Relaxed structures from a DFT study of interstitial H at the (112)[1-10] symmetric tilt grain boundary in θ-CuAl2

They can include metastable forms and reference structures, such as a clean host or a free molecule. Learned potentials proposed many of the starting structures, and made any amorphous part.

A periodic cell (Al92Cu46H), relaxed in r2SCAN with the first 26 atoms held:
139
Lattice="8.4873 4.8752 0 0 9.7504 0 0 0 24.1337" pbc="T T T"
Cu 2.206 10.492 0.028
Al 5.259 6.214 0.235
Cu 5.397 8.657 0.212
Al 5.373 11.349 0.301
Al 1.018 3.475 0.866
Al 1.043 8.431 1.056
Cu 7.33 7.245 1.544
Cu 3.241 7.186 1.645
Cu 7.439 12.091 1.563
Cu 3.236 2.311 1.651
Al 3.938 4.649 1.85
Al 6.684 4.675 1.794
Al 3.839 9.618 1.832
Al 6.823 9.653 1.849
Cu 1.075 7.252 22.241
Cu 5.279 7.357 22.188
Al 4.603 9.841 22.171
Cu 5.276 12.266 22.185
Cu 1.073 2.346 22.286
Al 7.438 8.477 22.813
Al 7.352 13.242 23.09
Al 3.236 3.047 23.456
Al 3.141 7.976 23.458
Al 8.261 5.855 23.911
Al 8.46 10.733 23.936
Cu 2.489 5.522 24.067
Al 1.087 1.111 2.408
Al 1.13 5.88 2.395
Al 5.322 7.292 3.087
Al 5.344 12.124 3.074
Cu 7.451 6.038 3.738
Al 2.421 3.532 3.824
Cu 3.23 6 3.815
Al 2.441 8.403 3.822
Al 8.25 8.423 3.783
Cu 3.219 10.893 3.832
Cu 7.486 10.923 3.795
Al 8.253 13.323 3.763
Al 5.345 4.73 4.454
Al 5.347 9.611 4.467
Al 1.091 1.224 5.217
Al 1.112 6.08 5.217
Cu 7.466 4.835 5.834
Al 3.982 2.371 5.909
Cu 3.22 4.802 5.907
Al 3.996 7.242 5.894
Al 6.713 7.269 5.864
Cu 3.229 9.685 5.899
Cu 7.465 9.704 5.862
Al 6.687 12.151 5.854
Al 1.096 3.557 6.543
Al 1.101 8.44 6.474
Al 5.344 4.895 7.269
Al 5.349 9.768 7.307
Al 8.264 6.111 7.92
Al 8.268 10.986 7.903
Cu 7.472 13.377 7.926
Cu 3.213 3.613 8.008
Al 2.449 6.049 7.991
Cu 3.229 8.47 7.979
Cu 7.481 8.503 7.953
Al 2.438 10.936 7.98
Al 5.357 7.232 8.616
Al 5.336 12.117 8.623
Al 1.087 8.379 9.209
Al 1.079 3.683 9.361
Al 6.626 4.953 9.786
Al 6.757 9.872 9.84
Al 3.974 9.698 9.995
Cu 3.188 2.343 10.131
Al 3.853 4.787 10.108
Cu 3.205 7.256 10.128
Cu 7.441 7.324 10.178
Cu 7.396 12.279 10.207
H 1.033 9.636 10.514
Al 1.033 6.14 10.864
Al 1.168 1.567 11.268
Al 5.35 6.661 11.39
Al 5.257 11.606 11.388
Al 0.181 8.775 11.843
Al 8.402 8.807 11.909
Cu 5.895 9.143 11.972
Cu 6.261 4.18 12.071
Cu 3.112 5.979 12.303
Al 3.256 8.426 12.306
Al 3.146 3.318 12.386
Al 7.432 11.143 13.022
Al 7.436 6.21 13.143
Cu 1.045 2.58 13.649
Cu 1.151 7.404 13.588
Cu 5.248 7.466 13.717
Cu 5.251 12.345 13.721
Al 1.789 9.967 13.844
Al 1.647 5.004 13.912
Al 4.66 5.038 13.924
Al 4.527 10.007 13.944
Al 7.35 8.75 14.501
Al 7.391 13.544 14.487
Al 3.146 2.52 15.165
Al 3.159 7.349 15.152
Al 0.237 1.316 15.841
Cu 1.036 8.604 15.799
Cu 1.005 3.717 15.874
Cu 5.269 3.75 15.913
Al 0.24 6.219 15.862
Al 6.05 6.242 15.915
Cu 5.25 8.639 15.894
Al 6.064 11.109 15.902
Al 3.14 5.038 16.541
Al 3.136 9.906 16.536
Al 7.374 8.543 17.306
Al 7.396 13.414 17.292
Al 1.79 2.476 17.943
Cu 1.02 4.923 17.938
Al 1.779 7.362 17.933
Cu 1.015 9.793 17.912
Cu 5.259 4.946 17.982
Al 4.486 7.389 17.977
Cu 5.261 9.83 17.985
Al 4.49 12.261 17.976
Al 7.387 6.197 18.595
Al 7.389 11.074 18.602
Al 3.139 4.857 19.378
Al 3.132 9.731 19.36
Cu 1.007 1.237 20.015
Al 0.206 3.616 19.996
Cu 1.008 6.117 20.018
Al 0.221 8.502 19.998
Al 6.044 3.685 20.059
Cu 5.262 6.154 20.057
Al 6.031 8.569 20.07
Cu 5.262 11.017 20.073
Al 3.128 2.503 20.693
Al 3.133 7.394 20.688
Al 7.387 5.938 21.38
Al 7.397 10.928 21.403
Al 1.725 4.749 21.913
Al 1.76 9.657 21.922
Al 4.544 4.928 22.081

A periodic cell (Al92Cu46H), relaxed in r2SCAN with the first 26 atoms held:
139
Lattice="8.4873 4.8752 0 0 9.7504 0 0 0 24.1337" pbc="T T T"
Cu 2.206 10.492 0.028
Al 5.259 6.214 0.235
Cu 5.397 8.657 0.212
Al 5.373 11.349 0.301
Al 1.018 3.475 0.866
Al 1.043 8.431 1.056
Cu 7.33 7.245 1.544
Cu 3.241 7.186 1.645
Cu 7.439 12.091 1.563
Cu 3.236 2.311 1.651
Al 3.938 4.649 1.85
Al 6.684 4.675 1.794
Al 3.839 9.618 1.832
Al 6.823 9.653 1.849
Cu 1.075 7.252 22.241
Cu 5.279 7.357 22.188
Al 4.603 9.841 22.171
Cu 5.276 12.266 22.185
Cu 1.073 2.346 22.286
Al 7.438 8.477 22.813
Al 7.352 13.242 23.09
Al 3.236 3.047 23.456
Al 3.141 7.976 23.458
Al 8.261 5.855 23.911
Al 8.46 10.733 23.936
Cu 2.489 5.522 24.067
Al 1.089 1.107 2.408
Al 1.132 5.883 2.393
Al 5.324 7.294 3.086
Al 5.347 12.127 3.074
Cu 7.452 6.038 3.738
Al 2.428 3.534 3.824
Cu 3.233 6.004 3.812
Al 2.441 8.405 3.826
Al 8.253 8.425 3.779
Cu 3.226 10.893 3.833
Cu 7.493 10.93 3.793
Al 8.257 13.327 3.765
Al 5.354 4.733 4.458
Al 5.353 9.612 4.461
Al 1.098 1.218 5.21
Al 1.12 6.097 5.221
Cu 7.477 4.84 5.839
Al 4.007 2.376 5.897
Cu 3.239 4.807 5.902
Al 3.991 7.249 5.901
Al 6.704 7.278 5.851
Cu 3.228 9.69 5.902
Cu 7.472 9.713 5.856
Al 6.712 12.157 5.868
Al 1.111 3.572 6.491
Al 1.109 8.436 6.531
Al 5.364 4.902 7.286
Al 5.348 9.775 7.288
Al 8.273 6.115 7.896
Cu 7.496 8.522 7.934
Al 8.292 11.012 7.92
Cu 7.492 13.389 7.942
Cu 3.237 3.621 7.999
Al 2.458 6.063 7.982
Cu 3.225 8.481 7.992
Al 2.456 10.937 7.979
Al 5.348 7.238 8.609
Al 5.363 12.13 8.611
Al 1.104 3.487 9.253
Al 1.099 8.655 9.343
Al 6.74 4.976 9.833
Al 6.674 9.88 9.786
Al 3.924 9.701 10.026
Cu 3.211 2.361 10.121
Al 3.95 4.787 10.092
Cu 3.192 7.232 10.118
Cu 7.418 7.374 10.129
Cu 7.43 12.257 10.206
H 0.981 4.668 10.614
Al 1.146 1.405 11.104
Al 1.051 6.391 11.118
Al 5.376 6.712 11.37
Al 5.262 11.613 11.382
Al 8.393 8.742 11.897
Al 0.093 8.869 11.878
Cu 5.915 9.166 11.975
Cu 6.137 4.216 12.062
Cu 3.178 5.971 12.306
Al 3.187 8.425 12.294
Al 3.144 3.299 12.374
Al 7.406 11.111 13.049
Al 7.396 6.198 13.223
Cu 1.034 2.558 13.611
Cu 1.105 7.423 13.595
Cu 5.211 7.459 13.704
Cu 5.234 12.334 13.725
Al 1.623 4.997 13.866
Al 1.776 9.973 13.868
Al 4.515 9.992 13.934
Al 4.606 5.022 13.985
Al 7.329 8.736 14.505
Al 7.366 13.52 14.495
Al 3.125 2.511 15.149
Al 3.138 7.343 15.157
Al 0.23 1.317 15.85
Cu 1.018 8.595 15.812
Cu 0.998 3.716 15.852
Cu 5.256 3.728 15.929
Al 0.232 6.204 15.851
Al 6.042 6.238 15.92
Cu 5.233 8.629 15.894
Al 6.049 11.094 15.907
Al 3.127 5.027 16.542
Al 3.124 9.903 16.536
Al 7.366 8.539 17.301
Al 7.385 13.404 17.301
Al 1.779 2.475 17.939
Cu 1.01 4.915 17.933
Al 1.768 7.354 17.931
Cu 1.006 9.79 17.915
Cu 5.252 4.942 17.984
Al 4.475 7.384 17.979
Cu 5.248 9.822 17.986
Al 4.476 12.253 17.987
Al 7.38 6.196 18.595
Al 7.38 11.062 18.604
Al 3.132 4.853 19.377
Al 3.123 9.73 19.362
Cu 1.002 1.235 20.016
Al 0.203 3.614 19.996
Cu 1.003 6.115 20.015
Al 0.216 8.499 20.001
Al 6.038 3.683 20.059
Cu 5.259 6.152 20.058
Al 6.029 8.566 20.069
Cu 5.257 11.012 20.075
Al 3.125 2.502 20.693
Al 3.129 7.39 20.687
Al 7.383 5.94 21.38
Al 7.394 10.925 21.404
Al 1.727 4.748 21.911
Al 1.754 9.656 21.924
Al 4.541 4.928 22.081

A periodic cell (Al92Cu46H), relaxed in r2SCAN with the first 26 atoms held:
139
Lattice="8.4873 4.8752 0 0 9.7504 0 0 0 24.1337" pbc="T T T"
Cu 2.206 10.492 0.028
Al 5.259 6.214 0.235
Cu 5.397 8.657 0.212
Al 5.373 11.349 0.301
Al 1.018 3.475 0.866
Al 1.043 8.431 1.056
Cu 7.33 7.245 1.544
Cu 3.241 7.186 1.645
Cu 7.439 12.091 1.563
Cu 3.236 2.311 1.651
Al 3.938 4.649 1.85
Al 6.684 4.675 1.794
Al 3.839 9.618 1.832
Al 6.823 9.653 1.849
Cu 1.075 7.252 22.241
Cu 5.279 7.357 22.188
Al 4.603 9.841 22.171
Cu 5.276 12.266 22.185
Cu 1.073 2.346 22.286
Al 7.438 8.477 22.813
Al 7.352 13.242 23.09
Al 3.236 3.047 23.456
Al 3.141 7.976 23.458
Al 8.261 5.855 23.911
Al 8.46 10.733 23.936
Cu 2.489 5.522 24.067
Al 1.085 1.109 2.405
Al 1.127 5.881 2.392
Al 5.321 7.29 3.086
Al 5.343 12.123 3.074
Cu 7.45 6.035 3.741
Al 2.418 3.529 3.819
Cu 3.226 5.999 3.812
Al 2.436 8.401 3.82
Al 8.249 8.421 3.782
Cu 3.218 10.89 3.83
Cu 7.488 10.923 3.796
Al 8.253 13.322 3.767
Al 5.346 4.728 4.456
Al 5.349 9.607 4.462
Al 1.092 1.213 5.214
Al 1.111 6.083 5.22
Cu 7.468 4.833 5.841
Al 3.995 2.369 5.892
Cu 3.222 4.797 5.898
Al 3.992 7.24 5.888
Al 6.708 7.266 5.862
Cu 3.226 9.683 5.894
Cu 7.466 9.702 5.863
Al 6.7 12.149 5.862
Al 1.094 3.551 6.519
Al 1.095 8.429 6.505
Al 5.349 4.891 7.278
Al 5.348 9.763 7.296
Al 8.258 6.11 7.936
Cu 7.475 8.491 7.949
Al 8.269 10.998 7.919
Cu 7.47 13.38 7.939
Cu 3.224 3.602 7.987
Al 2.449 6.053 7.976
Cu 3.221 8.467 7.966
Al 2.443 10.938 7.973
Al 5.35 7.221 8.603
Al 5.353 12.108 8.611
Al 1.091 3.68 9.297
Al 1.095 8.656 9.274
Al 6.69 4.949 9.847
Al 6.746 9.858 9.831
Al 3.942 9.68 9.994
Cu 3.224 2.35 10.105
Al 3.864 4.774 10.082
Cu 3.195 7.262 10.1
Cu 7.406 7.349 10.206
Cu 7.407 12.26 10.211
Al 1.053 6.134 10.68
Al 1.161 1.321 10.878
Al 5.284 6.655 11.356
Al 5.244 11.555 11.386
Al 0.115 3.897 11.832
Al 0.267 8.749 11.81
Cu 6.064 9.078 12.012
Cu 6.329 4.095 12.106
Cu 3.068 5.95 12.258
Al 3.218 8.398 12.295
Al 3.104 3.255 12.362
Al 7.51 6.266 12.78
Al 7.494 11.138 12.857
Cu 1.169 7.365 13.599
Cu 1.039 2.537 13.651
Cu 5.267 7.422 13.695
Cu 5.246 12.301 13.704
Al 1.797 9.955 13.836
Al 1.692 4.968 13.931
Al 4.672 5 13.855
Al 4.557 9.963 13.892
Al 7.364 8.753 14.413
Al 7.419 13.42 14.436
Al 3.152 2.509 15.148
Al 3.163 7.349 15.154
H 7.364 5.87 15.254
Al 0.239 6.2 15.849
Cu 1.027 8.596 15.796
Al 0.398 1.335 15.891
Cu 0.98 3.714 15.871
Cu 5.277 3.74 15.886
Al 5.867 6.25 15.948
Cu 5.274 8.634 15.873
Al 6.056 11.089 15.884
Al 3.135 5.023 16.537
Al 3.142 9.898 16.526
Al 7.368 8.546 17.307
Al 7.392 13.381 17.289
Cu 1.019 4.921 17.941
Al 1.756 7.359 17.931
Cu 1.001 9.793 17.916
Al 1.82 2.496 17.978
Cu 5.268 4.942 17.973
Al 4.448 7.411 18.006
Cu 5.255 9.827 17.977
Al 4.505 12.258 17.967
Al 7.384 6.207 18.606
Al 7.385 11.06 18.604
Al 3.14 4.856 19.376
Al 3.126 9.733 19.358
Cu 1.006 1.237 20.02
Al 0.206 3.616 19.999
Cu 1.004 6.117 20.021
Al 0.22 8.502 20
Al 6.037 3.683 20.054
Cu 5.259 6.152 20.056
Al 6.027 8.567 20.066
Cu 5.261 11.014 20.074
Al 3.131 2.504 20.696
Al 3.13 7.394 20.691
Al 7.383 5.941 21.38
Al 7.395 10.926 21.404
Al 1.725 4.749 21.915
Al 1.755 9.657 21.925
Al 4.543 4.928 22.08

A periodic cell (Al92Cu46H), relaxed in r2SCAN with the first 26 atoms held:
139
Lattice="8.4873 4.8752 0 0 9.7504 0 0 0 24.1337" pbc="T T T"
Cu 2.206 10.492 0.028
Al 5.259 6.214 0.235
Cu 5.397 8.657 0.212
Al 5.373 11.349 0.301
Al 1.018 3.475 0.866
Al 1.043 8.431 1.056
Cu 7.33 7.245 1.544
Cu 3.241 7.186 1.645
Cu 7.439 12.091 1.563
Cu 3.236 2.311 1.651
Al 3.938 4.649 1.85
Al 6.684 4.675 1.794
Al 3.839 9.618 1.832
Al 6.823 9.653 1.849
Cu 1.075 7.252 22.241
Cu 5.279 7.357 22.188
Al 4.603 9.841 22.171
Cu 5.276 12.266 22.185
Cu 1.073 2.346 22.286
Al 7.438 8.477 22.813
Al 7.352 13.242 23.09
Al 3.236 3.047 23.456
Al 3.141 7.976 23.458
Al 8.261 5.855 23.911
Al 8.46 10.733 23.936
Cu 2.489 5.522 24.067
Al 1.086 1.109 2.405
Al 1.129 5.881 2.393
Al 5.321 7.291 3.086
Al 5.345 12.125 3.074
Cu 7.451 6.036 3.739
Al 2.42 3.532 3.821
Cu 3.228 6 3.813
Al 2.437 8.401 3.821
Al 8.251 8.423 3.782
Cu 3.219 10.892 3.83
Cu 7.489 10.924 3.797
Al 8.255 13.322 3.765
Al 5.349 4.73 4.456
Al 5.349 9.608 4.462
Al 1.092 1.216 5.214
Al 1.114 6.085 5.219
Cu 7.47 4.834 5.838
Al 3.996 2.371 5.893
Cu 3.226 4.801 5.901
Al 3.996 7.242 5.889
Al 6.711 7.267 5.858
Cu 3.227 9.684 5.893
Cu 7.468 9.706 5.864
Al 6.7 12.153 5.863
Al 1.097 3.557 6.521
Al 1.098 8.43 6.508
Al 5.354 4.894 7.279
Al 5.347 9.768 7.297
Al 8.264 6.116 7.924
Cu 7.475 8.498 7.944
Al 8.271 11 7.92
Cu 7.477 13.381 7.939
Cu 3.225 3.607 7.989
Al 2.453 6.059 7.98
Cu 3.223 8.469 7.968
Al 2.445 10.941 7.968
Al 5.352 7.226 8.61
Al 5.354 12.113 8.61
Al 1.089 3.659 9.306
Al 1.101 8.693 9.28
Al 6.707 4.963 9.832
Al 6.736 9.859 9.837
Al 3.933 9.688 9.993
Cu 3.212 2.351 10.104
Al 3.882 4.777 10.082
Cu 3.207 7.268 10.108
Cu 7.414 7.355 10.186
Cu 7.411 12.267 10.214
Al 1.066 6.12 10.632
Al 1.154 1.376 11.008
Al 5.323 6.656 11.373
Al 5.22 11.557 11.383
Al 0.074 3.902 11.841
Al 0.268 8.768 11.81
Cu 6.061 9.102 12.04
Cu 6.298 4.107 12.07
Cu 3.067 5.955 12.25
Al 3.229 8.402 12.3
Al 3.112 3.276 12.358
Al 7.52 11.216 12.719
Al 7.465 6.198 12.997
Cu 1.059 2.527 13.615
Cu 1.144 7.385 13.625
Cu 5.239 7.426 13.698
Cu 5.266 12.309 13.708
Al 1.658 4.978 13.908
Al 4.649 5.004 13.868
Al 1.81 9.951 13.853
Al 4.557 9.971 13.907
Al 7.368 8.611 14.433
Al 7.407 13.561 14.431
Al 3.139 2.515 15.138
Al 3.172 7.347 15.162
H 7.383 10.722 15.215
Al 0.232 1.303 15.826
Cu 1.023 8.609 15.81
Cu 0.991 3.704 15.856
Cu 5.279 3.748 15.891
Al 0.395 6.239 15.917
Al 6.038 6.215 15.883
Cu 5.268 8.626 15.878
Al 5.909 11.129 15.96
Al 3.141 5.021 16.532
Al 3.135 9.905 16.531
Al 7.373 8.506 17.296
Al 7.392 13.418 17.296
Al 1.763 2.474 17.938
Cu 1.005 4.922 17.935
Cu 1.016 9.791 17.919
Cu 5.255 4.939 17.974
Al 1.823 7.382 17.976
Al 4.515 7.385 17.968
Cu 5.268 9.828 17.98
Al 4.445 12.281 18.008
Al 7.384 6.186 18.596
Al 7.387 11.078 18.61
Al 3.134 4.855 19.375
Al 3.134 9.733 19.362
Cu 1.004 1.236 20.02
Al 0.206 3.616 19.994
Cu 1.007 6.116 20.019
Al 0.22 8.502 20.002
Al 6.039 3.683 20.055
Cu 5.264 6.151 20.056
Al 6.029 8.568 20.067
Cu 5.261 11.015 20.073
Al 3.125 2.502 20.696
Al 3.136 7.394 20.69
Al 7.384 5.935 21.38
Al 7.395 10.927 21.404
Al 1.725 4.748 21.913
Al 1.757 9.658 21.925
Al 4.543 4.928 22.081

A periodic cell (Al92Cu46H), relaxed in r2SCAN with the first 26 atoms held:
139
Lattice="8.4873 4.8752 0 0 9.7504 0 0 0 24.1337" pbc="T T T"
Cu 2.206 10.492 0.028
Al 5.259 6.214 0.235
Cu 5.397 8.657 0.212
Al 5.373 11.349 0.301
Al 1.018 3.475 0.866
Al 1.043 8.431 1.056
Cu 7.33 7.245 1.544
Cu 3.241 7.186 1.645
Cu 7.439 12.091 1.563
Cu 3.236 2.311 1.651
Al 3.938 4.649 1.85
Al 6.684 4.675 1.794
Al 3.839 9.618 1.832
Al 6.823 9.653 1.849
Cu 1.075 7.252 22.241
Cu 5.279 7.357 22.188
Al 4.603 9.841 22.171
Cu 5.276 12.266 22.185
Cu 1.073 2.346 22.286
Al 7.438 8.477 22.813
Al 7.352 13.242 23.09
Al 3.236 3.047 23.456
Al 3.141 7.976 23.458
Al 8.261 5.855 23.911
Al 8.46 10.733 23.936
Cu 2.489 5.522 24.067
Al 1.084 1.109 2.405
Al 1.128 5.879 2.39
Al 5.322 7.288 3.086
Al 5.343 12.12 3.074
Cu 7.449 6.033 3.74
Al 2.418 3.527 3.82
Cu 3.226 5.997 3.813
Al 2.437 8.399 3.823
Al 8.248 8.419 3.781
Cu 3.216 10.887 3.832
Cu 7.489 10.923 3.795
Al 8.253 13.321 3.765
Al 5.345 4.725 4.455
Al 5.346 9.606 4.46
Al 1.089 1.21 5.212
Al 1.112 6.08 5.218
Cu 7.467 4.83 5.838
Al 3.991 2.362 5.895
Cu 3.222 4.791 5.899
Al 3.99 7.234 5.891
Al 6.703 7.264 5.853
Cu 3.224 9.676 5.898
Cu 7.462 9.702 5.858
Al 6.692 12.151 5.857
Al 1.092 3.55 6.517
Al 1.096 8.426 6.509
Al 5.346 4.882 7.278
Al 5.345 9.757 7.296
Al 8.261 6.112 7.922
Cu 7.474 8.489 7.933
Al 8.281 11.004 7.896
Cu 7.471 13.378 7.937
Cu 3.214 3.587 7.988
Al 2.453 6.042 7.978
Cu 3.223 8.456 7.977
Al 2.444 10.924 7.979
Al 5.347 7.21 8.609
Al 5.346 12.105 8.615
Al 1.077 3.651 9.312
Al 1.096 8.687 9.284
Al 6.731 4.952 9.848
Al 6.769 9.878 9.806
Al 3.956 9.666 10.001
Cu 3.202 2.317 10.117
Al 3.885 4.743 10.06
Cu 3.198 7.244 10.109
Cu 7.378 7.366 10.187
Cu 7.399 12.269 10.217
Al 1.02 6.11 10.637
Al 1.095 1.381 11.003
Al 5.324 6.564 11.406
Al 5.25 11.564 11.393
Al 0.25 8.738 11.813
Al 0.012 3.902 11.864
Cu 5.931 9.034 11.882
Cu 6.309 4.114 12.101
Cu 3.025 5.856 12.183
Al 3.249 8.298 12.323
Al 3.093 3.247 12.364
Al 7.491 11.157 12.929
Al 7.429 6.202 13.131
H 3.173 9.923 13.081
Cu 1.033 2.555 13.643
Cu 1.188 7.407 13.627
Cu 5.252 7.466 13.714
Cu 5.243 12.337 13.72
Al 1.659 4.986 13.924
Al 4.626 5.028 13.875
Al 1.594 9.95 13.856
Al 4.775 9.977 13.885
Al 7.385 8.749 14.48
Al 7.397 13.522 14.485
Al 3.136 2.514 15.146
Al 3.177 7.342 15.194
Cu 1.043 8.608 15.827
Al 0.197 1.34 15.887
Cu 0.998 3.719 15.879
Cu 5.266 3.757 15.897
Al 0.258 6.223 15.865
Al 6.021 6.237 15.892
Cu 5.258 8.652 15.889
Al 6.092 11.133 15.926
Al 3.137 5.018 16.535
Al 3.14 9.939 16.515
Al 7.374 8.548 17.309
Al 7.389 13.421 17.301
Al 1.788 2.483 17.948
Cu 1.023 4.929 17.946
Al 1.781 7.366 17.941
Cu 1.018 9.801 17.919
Cu 5.254 4.951 17.974
Al 4.492 7.396 17.967
Cu 5.258 9.84 17.977
Al 4.489 12.269 17.973
Al 7.384 6.202 18.599
Al 7.39 11.079 18.606
Al 3.139 4.859 19.379
Al 3.132 9.737 19.357
Cu 1.007 1.242 20.019
Al 0.203 3.62 19.998
Cu 1.008 6.123 20.021
Al 0.22 8.508 20.002
Al 6.04 3.689 20.055
Cu 5.26 6.159 20.054
Al 6.029 8.574 20.067
Cu 5.262 11.02 20.072
Al 3.129 2.506 20.694
Al 3.134 7.401 20.687
Al 7.384 5.941 21.379
Al 7.396 10.926 21.404
Al 1.728 4.749 21.912
Al 1.761 9.658 21.923
Al 4.544 4.928 22.077

A periodic cell (Al92Cu46H), relaxed in r2SCAN with the first 26 atoms held:
139
Lattice="8.4873 4.8752 0 0 9.7504 0 0 0 24.1337" pbc="T T T"
Cu 2.206 10.492 0.028
Al 5.259 6.214 0.235
Cu 5.397 8.657 0.212
Al 5.373 11.349 0.301
Al 1.018 3.475 0.866
Al 1.043 8.431 1.056
Cu 7.33 7.245 1.544
Cu 3.241 7.186 1.645
Cu 7.439 12.091 1.563
Cu 3.236 2.311 1.651
Al 3.938 4.649 1.85
Al 6.684 4.675 1.794
Al 3.839 9.618 1.832
Al 6.823 9.653 1.849
Cu 1.075 7.252 22.241
Cu 5.279 7.357 22.188
Al 4.603 9.841 22.171
Cu 5.276 12.266 22.185
Cu 1.073 2.346 22.286
Al 7.438 8.477 22.813
Al 7.352 13.242 23.09
Al 3.236 3.047 23.456
Al 3.141 7.976 23.458
Al 8.261 5.855 23.911
Al 8.46 10.733 23.936
Cu 2.489 5.522 24.067
Al 1.088 1.106 2.408
Al 1.131 5.882 2.394
Al 5.322 7.295 3.088
Al 5.344 12.124 3.077
Cu 7.451 6.04 3.739
Al 2.422 3.533 3.824
Cu 3.233 6.003 3.813
Al 2.442 8.405 3.831
Al 8.253 8.427 3.783
Cu 3.22 10.889 3.838
Cu 7.492 10.929 3.796
Al 8.259 13.329 3.763
Al 5.354 4.731 4.455
Al 5.349 9.61 4.468
Al 1.096 1.222 5.215
Al 1.119 6.095 5.223
Cu 7.479 4.841 5.837
Al 3.994 2.376 5.897
Cu 3.234 4.81 5.902
Al 3.992 7.25 5.904
Al 6.711 7.275 5.86
Cu 3.23 9.69 5.917
Cu 7.471 9.715 5.861
Al 6.705 12.161 5.864
Al 1.104 3.567 6.523
Al 1.109 8.44 6.524
Al 5.364 4.899 7.278
Al 5.359 9.781 7.299
Al 8.273 6.131 7.918
Cu 7.481 8.517 7.94
Al 8.292 11.015 7.912
Cu 7.487 13.393 7.938
Cu 3.228 3.614 7.985
Al 2.462 6.057 7.983
Cu 3.23 8.49 8.013
Al 2.447 10.95 7.998
Al 5.358 7.225 8.604
Al 5.365 12.13 8.612
Al 1.091 3.715 9.326
Al 1.092 8.658 9.304
Al 6.744 4.975 9.849
Al 6.773 9.887 9.842
Al 3.982 9.703 10.018
Cu 3.217 2.392 10.1
Al 3.933 4.784 10.076
Cu 3.222 7.207 10.091
Cu 7.415 7.378 10.151
Cu 7.416 12.281 10.21
Al 1.046 6.153 10.76
Al 1.116 1.399 10.993
Al 5.357 6.683 11.381
H 2.896 9.821 11.421
Al 5.269 11.631 11.378
Al 0.207 8.792 11.838
Al 8.482 8.766 11.864
Cu 5.959 9.152 11.995
Cu 6.27 4.166 12.094
Cu 3.098 5.965 12.254
Al 3.256 8.389 12.325
Al 3.117 3.292 12.358
Al 7.477 11.175 12.921
Al 7.44 6.213 13.13
Cu 1.05 2.538 13.615
Cu 1.174 7.416 13.597
Cu 5.255 7.464 13.718
Cu 5.255 12.338 13.718
Al 1.635 4.991 13.877
Al 4.636 5.035 13.906
Al 1.801 9.955 13.887
Al 4.542 10.003 13.953
Al 7.358 8.764 14.464
Al 7.402 13.53 14.478
Al 3.141 2.512 15.14
Al 3.17 7.341 15.186
Al 0.235 1.311 15.84
Al 0.243 6.207 15.848
Cu 1.032 8.589 15.821
Cu 1.005 3.712 15.851
Cu 5.266 3.749 15.902
Al 6.054 6.233 15.904
Cu 5.262 8.637 15.895
Al 6.072 11.111 15.901
Al 3.138 5.018 16.533
Al 3.138 9.906 16.534
Al 7.377 8.539 17.291
Al 7.393 13.412 17.291
Al 1.786 2.474 17.936
Cu 1.017 4.915 17.931
Al 1.78 7.352 17.934
Cu 1.017 9.791 17.917
Cu 5.261 4.943 17.976
Al 4.493 7.386 17.971
Cu 5.261 9.831 17.983
Al 4.489 12.261 17.974
Al 7.387 6.194 18.59
Al 7.39 11.066 18.599
Al 3.14 4.854 19.369
Al 3.132 9.733 19.361
Cu 1.007 1.236 20.015
Al 0.206 3.614 19.991
Cu 1.008 6.114 20.014
Al 0.22 8.5 19.999
Al 6.041 3.685 20.055
Cu 5.262 6.154 20.054
Al 6.032 8.569 20.068
Cu 5.262 11.015 20.073
Al 3.129 2.502 20.692
Al 3.132 7.393 20.684
Al 7.386 5.938 21.377
Al 7.398 10.925 21.401
Al 1.728 4.748 21.91
Al 1.755 9.656 21.925
Al 4.543 4.928 22.077
